Relaxed crystal structures

Au4ZnIn2Sn3 (P3m1), relaxed in r2SCAN:
{"group": "P3m1", "cell": {"a": 4.44, "c": 13.272}, "sites": [["Au", "1a", 0, 0, 0], ["Au", "1a", 0, 0, 0.2142], ["Au", "1b", "1/3", "2/3", 0.494], ["Au", "1b", "1/3", "2/3", 0.7062], ["Zn", "1a", 0, 0, 0.4189], ["In", "1b", "1/3", "2/3", 0.2919], ["In", "1b", "1/3", "2/3", 0.9235], ["Sn", "1a", 0, 0, 0.7829], ["Sn", "1c", "2/3", "1/3", 0.11], ["Sn", "1c", "2/3", "1/3", 0.5831]]}

Na2Au5Sn3 (P-4m2), relaxed in r2SCAN:
{"group": "P-4m2", "cell": {"a": 4.334, "c": 12.314}, "sites": [["Na", "2g", 0, 0.5, 0.732], ["Au", "1a", 0, 0, 0], ["Au", "1b", 0.5, 0.5, 0], ["Au", "1c", 0.5, 0.5, 0.5], ["Sn", "1d", 0, 0, 0.5], ["Sn", "2g", 0, 0.5, 0.1378], ["Au", "2g", 0, 0.5, 0.3514]]}
